Relaxed crystal structures

AlH3 (Pnnm), relaxed in HSE06:
{"group": "Pnnm", "cell": {"a": 5.399, "b": 7.361, "c": 5.748}, "sites": [["Al", "2a", 0, 0, 0], ["Al", "4g", 0.2887, 0.4145, 0], ["H", "2c", 0, 0.5, 0], ["H", "4g", 0.1764, 0.199, 0], ["H", "4g", 0.401, 0.6381, 0], ["H", "8h", 0.2021, 0.9153, 0.2012]]}

LiAlH4 (P21/c), relaxed in HSE06:
{"group": "P2_1/c", "cell": {"a": 4.822, "b": 7.785, "c": 7.781, "beta": 111.99}, "sites": [["Li", "4e", 0.075, 0.0359, 0.3255], ["Al", "4e", 0.3562, 0.7033, 0.5674], ["H", "4e", 0.1404, 0.6267, 0.0216], ["H", "4e", 0.2557, 0.5832, 0.3849], ["H", "4e", 0.3009, 0.2354, 0.3736], ["H", "4e", 0.3182, 0.6006, 0.7378]]}

Al(OH)3 (P212121), relaxed in HSE06:
{"group": "P2_12_12_1", "cell": {"a": 5.066, "b": 5.122, "c": 7.242}, "sites": [["Al", "4a", 0.2477, -0.0003, 0.4996], ["O", "4a", 0.0696, 0.316, 0.4377], ["O", "4a", 0.0824, 0.3194, 0.0562], ["O", "4a", 0.1366, 0.0352, 0.7501], ["H", "4a", 0.0376, 0.1971, 0.7533], ["H", "4a", 0.0762, 0.3277, 0.3027], ["H", "4a", 0.2101, 0.4548, 0.0215]]}

LiMgAlH6 (P321), relaxed in HSE06:
{"group": "P321", "cell": {"a": 7.934, "c": 4.353}, "sites": [["Li", "3e", 0.2956, 0, 0], ["Mg", "3f", 0.6372, 0, 0.5], ["Al", "1b", 0, 0, 0.5], ["Al", "2d", "1/3", "2/3", 0.0027], ["H", "6g", 0.0949, 0.8856, 0.2803], ["H", "6g", 0.1264, 0.545, 0.2289], ["H", "6g", 0.2228, 0.7637, 0.7779]]}

CaAl2H8 (P21/c), relaxed in HSE06:
{"group": "P2_1/c", "cell": {"a": 4.234, "b": 11.762, "c": 4.334, "beta": 92.97}, "sites": [["Ca", "2a", 0, 0, 0], ["Al", "4e", 0.3322, 0.1844, 0.6265], ["H", "4e", 0.0656, 0.0928, 0.4763], ["H", "4e", 0.1053, 0.199, 0.9546], ["H", "4e", 0.4493, 0.705, 0.1895], ["H", "4e", 0.4723, 0.5792, 0.6808]]}

Na2LiAlH6 (Fm-3m), relaxed in HSE06:
{"group": "Fm-3m", "cell": {"a": 7.302}, "sites": [["Na", "8c", 0.25, 0.25, 0.25], ["Li", "4a", 0, 0, 0], ["Al", "4b", 0.5, 0.5, 0.5], ["H", "24e", 0.2616, 0, 0]]}

MgAlH5 (C2221), relaxed in HSE06:
{"group": "C222_1", "cell": {"a": 4.526, "b": 12.938, "c": 4.244}, "sites": [["Mg", "4b", 0, 0.1794, 0.25], ["Al", "4b", 0, 0.4084, 0.25], ["H", "4a", 0.6597, 0, 0], ["H", "8c", 0.1545, 0.3048, 0.0281], ["H", "8c", 0.1958, 0.0933, 0.9728]]}
